Relaxed structures from a DFT study of these cases:
- Ni in place of one Mo atom 0.1 Å below the Mo/Si-terminated tetragonal MoSi2(110) surface
- Ni in place of one Mo atom 2.3 Å below the Mo/Si-terminated tetragonal MoSi2(110) surface
- Ni in place of one Mo atom 4.6 Å below the Mo/Si-terminated tetragonal MoSi2(110) surface

They can include metastable forms, forms that only their symmetry keeps from distorting, and reference structures, such as a clean host or a free molecule. Many lattices were held, and may come from another functional. Learned potentials proposed many of the starting structures, and made any amorphous part.

A slab (17 Mo, 1 Ni and 36 Si atoms), relaxed in rev-vdW-DF2 with the first 18 atoms held:
54
Lattice="7.8727 0 0 -3.9298 6.8142 0 0 0 24.9" pbc="T T F"
Si -0.647 1.121 5.5
Mo 1.969 1.136 5.5
Si 4.585 1.15 5.5
Mo -1.965 3.407 5.5
Si 0.651 3.421 5.5
Si 3.292 3.393 5.5
Si -3.283 5.693 5.5
Si -0.642 5.664 5.5
Mo 1.974 5.678 5.5
Mo 0 0 7.773
Si 2.616 0.014 7.773
Si -1.318 2.286 7.773
Si 1.322 2.257 7.773
Mo 3.938 2.271 7.773
Si -2.612 4.529 7.773
Mo 0.004 4.543 7.773
Si 2.62 4.557 7.773
Si 1.327 6.8 7.773
Si -0.646 1.123 10.048
Mo 1.966 1.134 10.039
Si 4.586 1.148 10.043
Mo -1.962 3.409 10.039
Si 0.651 3.419 10.048
Si 3.291 3.394 10.043
Si -3.281 5.692 10.048
Si -0.644 5.665 10.048
Mo 1.974 5.678 10.04
Si 2.621 0.007 12.318
Si 1.319 2.265 12.318
Mo 3.938 2.271 12.3
Si 6.557 2.278 12.319
Mo 0.006 4.543 12.319
Si 5.255 4.535 12.319
Si 2.619 4.56 12.319
Si 1.329 6.797 12.318
Mo 3.941 6.813 12.319
Si -0.636 1.123 14.627
Mo 1.982 1.143 14.555
Si 4.592 1.139 14.55
Si 0.64 3.419 14.626
Si 3.285 3.403 14.551
Mo 5.894 3.399 14.555
Si -3.276 5.701 14.627
Si -0.65 5.655 14.627
Mo 1.974 5.678 14.624
Ni 3.939 2.27 16.477
Mo 0.038 0.022 16.777
Mo -0.034 4.521 16.777
Si 2.634 0.061 16.876
Si 1.373 2.249 16.876
Si 6.506 2.293 16.876
Si 5.243 4.482 16.876
Si 2.623 4.552 16.927
Si 1.323 6.806 16.928

A slab (17 Mo, 1 Ni and 36 Si atoms), relaxed in rev-vdW-DF2 with the first 18 atoms held:
54
Lattice="7.8727 0 0 -3.9298 6.8142 0 0 0 24.9" pbc="T T F"
Si -0.647 1.121 5.5
Mo 1.969 1.136 5.5
Si 4.585 1.15 5.5
Mo -1.965 3.407 5.5
Si 0.651 3.421 5.5
Si 3.292 3.393 5.5
Si -3.283 5.693 5.5
Si -0.642 5.664 5.5
Mo 1.974 5.678 5.5
Mo 0 0 7.773
Si 2.616 0.014 7.773
Si -1.318 2.286 7.773
Si 1.322 2.257 7.773
Mo 3.938 2.271 7.773
Si -2.612 4.529 7.773
Mo 0.004 4.543 7.773
Si 2.62 4.557 7.773
Si 1.327 6.8 7.773
Mo 1.973 1.138 10.038
Si 4.591 1.147 10.039
Mo -1.965 3.407 10.04
Si 0.651 3.415 10.04
Si 3.292 3.399 10.039
Si -0.648 5.667 10.039
Mo 1.97 5.676 10.038
Si -0.647 1.123 10.055
Si -3.282 5.692 10.055
Mo 0 0 12.317
Si 5.25 0.002 12.311
Si -1.325 2.297 12.337
Si 1.312 2.271 12.311
Mo 3.928 2.265 12.29
Si -2.605 4.517 12.337
Mo 0.015 4.549 12.29
Si 2.631 4.543 12.311
Si -1.307 6.812 12.311
Mo 1.945 1.122 14.544
Ni -1.964 3.407 14.506
Mo 1.998 5.693 14.544
Si -0.644 1.117 14.609
Si 4.575 1.16 14.596
Si 0.649 3.436 14.596
Si 3.295 3.379 14.596
Si -3.285 5.698 14.609
Si -0.631 5.655 14.596
Mo 0 0 16.736
Mo 3.968 2.288 16.715
Mo -0.024 4.527 16.716
Si 2.612 0.046 16.895
Si 1.348 2.238 16.896
Si -1.33 2.307 16.902
Si -2.598 4.507 16.899
Si 2.596 4.577 16.895
Si 1.332 6.769 16.895

A slab (17 Mo, 1 Ni and 36 Si atoms), relaxed in rev-vdW-DF2 with the first 18 atoms held:
54
Lattice="7.8727 0 0 -3.9298 6.8142 0 0 0 24.9" pbc="T T F"
Si -0.647 1.121 5.5
Mo 1.969 1.136 5.5
Si 4.585 1.15 5.5
Mo -1.965 3.407 5.5
Si 0.651 3.421 5.5
Si 3.292 3.393 5.5
Si -3.283 5.693 5.5
Si -0.642 5.664 5.5
Mo 1.974 5.678 5.5
Mo 0 0 7.773
Si 2.616 0.014 7.773
Si -1.318 2.286 7.773
Si 1.322 2.257 7.773
Mo 3.938 2.271 7.773
Si -2.612 4.529 7.773
Mo 0.004 4.543 7.773
Si 2.62 4.557 7.773
Si 1.327 6.8 7.773
Mo 1.958 1.129 10.021
Si 7.216 1.135 10.042
Mo -1.954 3.413 10.021
Si 0.661 3.408 10.042
Si -0.649 5.679 10.042
Mo 1.974 5.678 10.048
Si 4.597 5.678 10.042
Si 4.575 1.167 10.071
Si 3.302 3.375 10.071
Si 2.615 0.032 12.315
Si 1.337 2.247 12.314
Si 6.541 2.296 12.314
Si 5.263 4.511 12.314
Mo 0.027 4.555 12.291
Si 2.616 4.565 12.313
Si 1.332 6.792 12.313
Mo 3.921 6.801 12.291
Ni 3.94 2.272 12.37
Mo 1.974 5.678 14.535
Si -0.647 1.129 14.608
Mo 1.959 1.129 14.553
Si 4.581 1.157 14.604
Mo -1.955 3.413 14.553
Si 0.651 3.414 14.608
Si 3.296 3.385 14.604
Si -3.277 5.689 14.608
Si -0.649 5.668 14.608
Mo 0.007 0.004 16.748
Mo 3.938 2.271 16.734
Mo -0.003 4.538 16.748
Si 2.609 0.032 16.872
Si 1.335 2.242 16.872
Si 6.542 2.301 16.871
Si 5.268 4.51 16.872
Si 2.609 4.576 16.852
Si 1.338 6.781 16.853
